Relaxed point defects in Ag2Si2O5 (Ccc2)

Each is one defect in a periodic cell, named by the atoms that it adds and removes. Nearby atoms may have rearranged, and its site needn't be the most stable one. Unless it was free, the lattice is the bulk crystal's, which may come from another functional.

One O vacancy (Ag16O39Si16), relaxed in r2SCAN:
71
Lattice="3.2541 -8.1477 4.9209 3.2541 8.1477 4.9209 0 0 19.6836" pbc="T T T"
Ag 2.276 -0.745 4.816
Si 2.245 5.466 4.814
Ag 3.223 1.808 4.903
O 3.626 -6.022 6.175
O 2.712 5.458 6.377
O 2.078 -4.1 6.968
O 2.105 -1.452 6.972
Ag 4.471 -0.469 7.126
Si 2.388 -5.658 7.202
Si 4.122 5.699 7.159
Si 1.232 -2.764 7.278
Ag 1.81 0.049 8.395
O 2.951 -5.912 8.711
O 3.795 5.944 8.752
O 2.164 3.986 9.225
O 4.682 -1.357 9.351
O 4.531 -3.97 9.485
Ag 4.184 1.028 9.595
Si 4.206 -5.548 9.683
Si 2.581 5.462 9.741
O 1.784 1.467 9.913
Ag 3.096 -1.422 10.784
O 3.67 -5.796 11.196
O 3.164 5.362 11.252
O 4.404 1.514 11.869
Ag 1.849 0.852 12.097
Si 2.424 -5.553 12.233
O 1.749 -1.611 12.391
Ag 4.477 -0.124 13.205
O 3.062 -5.285 13.697
O 4.01 5.387 13.755
O 1.906 3.928 14.231
O 1.665 1.3 14.301
Si 2.577 5.367 14.538
Ag 2.145 -1.25 14.614
Si 4.339 -5.243 14.682
O 4.632 -1.633 14.657
Ag 3.288 1.288 15.662
O 3.804 -4.712 16.135
O 2.848 5.485 16.138
O 1.768 -1.769 16.749
O 4.866 3.946 16.748
Si 2.523 -5.314 16.943
Ag 4.4 -1.047 16.895
O 4.697 1.339 17.214
Si 4.032 5.256 17.218
Ag 1.805 0 17.846
O 2.844 -5.326 18.538
O 3.348 5.07 18.688
O 1.978 1.807 18.863
O 4.924 -1.549 18.997
Si 4.17 -5.448 19.486
Ag 3.862 1.46 19.817
Ag 3.246 -1.302 20.169
O 3.697 -5.33 21.034
O 2.554 5.446 21.19
O 5.46 1.368 21.278
O 1.606 -1.127 21.406
O 4.479 3.772 21.638
O 1.754 -3.794 21.8
Si 2.298 -5.316 21.859
Si 3.943 5.251 22.017
Ag 2.055 0.897 22.349
Ag 4.867 -0.073 22.661
O 2.658 -5.717 23.421
O 3.587 5.291 23.601
Si 3.997 -5.506 24.346
O 4.61 -1.318 24.292
O 4.247 -3.921 24.377
Si 5.314 -2.727 24.549
O 4.52 1.734 26.264
